Relaxed structures: AgIn3As2S2

One point defect at a time was put into AgIn3As2S2: S vacancy; In vacancy (next to 4 As); In vacancy (next to 2 As and 2 S). The perfect cell has 32 atoms. Its lattice was held, and the atoms relaxed.

AgIn3As2S2 (P-4m2), relaxed in r2SCAN:
{"group": "P-4m2", "cell": {"a": 4.224, "c": 11.898}, "sites": [["Ag", "1a", 0, 0, 0], ["As", "2g", 0, 0.5, 0.3692], ["In", "1d", 0, 0, 0.5], ["In", "2f", 0.5, 0.5, 0.2393], ["S", "2g", 0, 0.5, 0.8778]]}

A neutral S vacancy in AgIn3As2S2 (P-4m2), 32-atom cell, relaxed in r2SCAN:
{"group": "Imm2", "cell": {"a": 8.448, "b": 8.448, "c": 23.796}, "sites": [["Ag", "4c", 0.168, 0, 0.7273], ["Ag", "4c", 0.246, 0, 0.2552], ["As", "2a", 0, 0, 0.428], ["As", "2a", 0, 0, 0.9401], ["As", "2b", 0, 0.5, 0.4351], ["As", "2b", 0, 0.5, 0.9336], ["As", "8e", 0.24, 0.2437, 0.5698], ["In", "4c", 0.2433, 0.5, 0.5052], ["In", "4c", 0.2452, 0, 0.4993], ["In", "4d", 0, 0.231, 0.6445], ["In", "4d", 0, 0.2443, 0.8695], ["In", "4d", 0, 0.2543, 0.1311], ["In", "4d", 0, 0.2592, 0.3642], ["S", "2a", 0, 0, 0.1891], ["S", "2b", 0, 0.5, 0.193], ["S", "2b", 0, 0.5, 0.6937], ["S", "8e", 0.2429, 0.2311, 0.806]]}

A neutral S vacancy in AgIn3As2S2 (P-4m2), 32-atom cell, relaxed in PBEsol:
{"group": "Imm2", "cell": {"a": 8.417, "b": 8.417, "c": 23.482}, "sites": [["Ag", "4c", 0.1696, 0.5, 0.7293], ["Ag", "4c", 0.2465, 0.5, 0.254], ["As", "2a", 0, 0, 0.4343], ["As", "2a", 0, 0, 0.9329], ["As", "2b", 0, 0.5, 0.4266], ["As", "2b", 0, 0.5, 0.94], ["As", "8e", 0.2374, 0.2567, 0.5709], ["In", "4c", 0.2424, 0, 0.5059], ["In", "4c", 0.2447, 0.5, 0.4993], ["In", "4d", 0, 0.2402, 0.3623], ["In", "4d", 0, 0.2451, 0.1317], ["In", "4d", 0, 0.2561, 0.8682], ["In", "4d", 0, 0.2739, 0.6482], ["S", "2a", 0, 0, 0.195], ["S", "2a", 0, 0, 0.6957], ["S", "2b", 0, 0.5, 0.1911], ["S", "8e", 0.2419, 0.2681, 0.8029]]}

A neutral In vacancy (next to 4 As) in AgIn3As2S2 (P-4m2), 32-atom cell, relaxed in r2SCAN:
{"group": "I-4m2", "cell": {"a": 8.448, "c": 23.796}, "sites": [["Ag", "2c", 0, 0.5, 0.25], ["Ag", "2d", 0, 0.5, 0.75], ["Ag", "4e", 0, 0, 0.2527], ["As", "8i", 0, 0.2174, 0.9441], ["As", "8i", 0, 0.2539, 0.435], ["In", "2b", 0, 0, 0.5], ["In", "4f", 0, 0.5, 0.5054], ["In", "16j", 0.2384, 0.2474, 0.8729], ["S", "8i", 0, 0.2488, 0.1892], ["S", "8i", 0, 0.2527, 0.6869]]}

A neutral In vacancy (next to 4 As) in AgIn3As2S2 (P-4m2), 32-atom cell, relaxed in PBEsol:
{"group": "I-4m2", "cell": {"a": 8.417, "c": 23.482}, "sites": [["Ag", "2a", 0, 0, 0], ["Ag", "2b", 0, 0, 0.5], ["Ag", "4f", 0, 0.5, 0.0033], ["As", "8i", 0, 0.245, 0.1846], ["As", "8i", 0, 0.2896, 0.6963], ["In", "2c", 0, 0.5, 0.25], ["In", "4e", 0, 0, 0.2564], ["In", "16j", 0.236, 0.2534, 0.6225], ["S", "8i", 0, 0.2464, 0.4382], ["S", "8i", 0, 0.252, 0.9414]]}

A neutral In vacancy (next to 2 As and 2 S) in AgIn3As2S2 (P-4m2), 32-atom cell, relaxed in r2SCAN:
{"group": "Imm2", "cell": {"a": 8.448, "b": 8.448, "c": 23.796}, "sites": [["Ag", "8e", 0.2493, 0.2378, 0.7543], ["As", "4c", 0.2477, 0, 0.5642], ["As", "4c", 0.25, 0.5, 0.565], ["As", "4d", 0, 0.2475, 0.9357], ["As", "4d", 0, 0.282, 0.4259], ["In", "2a", 0, 0, 0.1306], ["In", "2a", 0, 0, 0.3745], ["In", "2a", 0, 0, 0.6313], ["In", "2a", 0, 0, 0.8655], ["In", "2b", 0, 0.5, 0.1297], ["In", "2b", 0, 0.5, 0.6307], ["In", "2b", 0, 0.5, 0.87], ["In", "8e", 0.2371, 0.2513, 0.4968], ["S", "4c", 0.249, 0.5, 0.3143], ["S", "4c", 0.2492, 0, 0.3108], ["S", "4d", 0, 0.2497, 0.6915], ["S", "4d", 0, 0.2505, 0.1902]]}

A neutral In vacancy (next to 2 As and 2 S) in AgIn3As2S2 (P-4m2), 32-atom cell, relaxed in PBEsol:
{"group": "Imm2", "cell": {"a": 8.417, "b": 8.417, "c": 23.482}, "sites": [["Ag", "8e", 0.25, 0.2393, 0.7546], ["As", "4c", 0.2463, 0, 0.5638], ["As", "4c", 0.2494, 0.5, 0.5655], ["As", "4d", 0, 0.2468, 0.9356], ["As", "4d", 0, 0.2918, 0.4222], ["In", "2a", 0, 0, 0.132], ["In", "2a", 0, 0, 0.3752], ["In", "2a", 0, 0, 0.6328], ["In", "2a", 0, 0, 0.8643], ["In", "2b", 0, 0.5, 0.13], ["In", "2b", 0, 0.5, 0.6326], ["In", "2b", 0, 0.5, 0.8694], ["In", "8e", 0.2335, 0.2522, 0.4958], ["S", "4c", 0.2458, 0.5, 0.3135], ["S", "4c", 0.2485, 0, 0.3093], ["S", "4d", 0, 0.2491, 0.6946], ["S", "4d", 0, 0.2516, 0.1925]]}
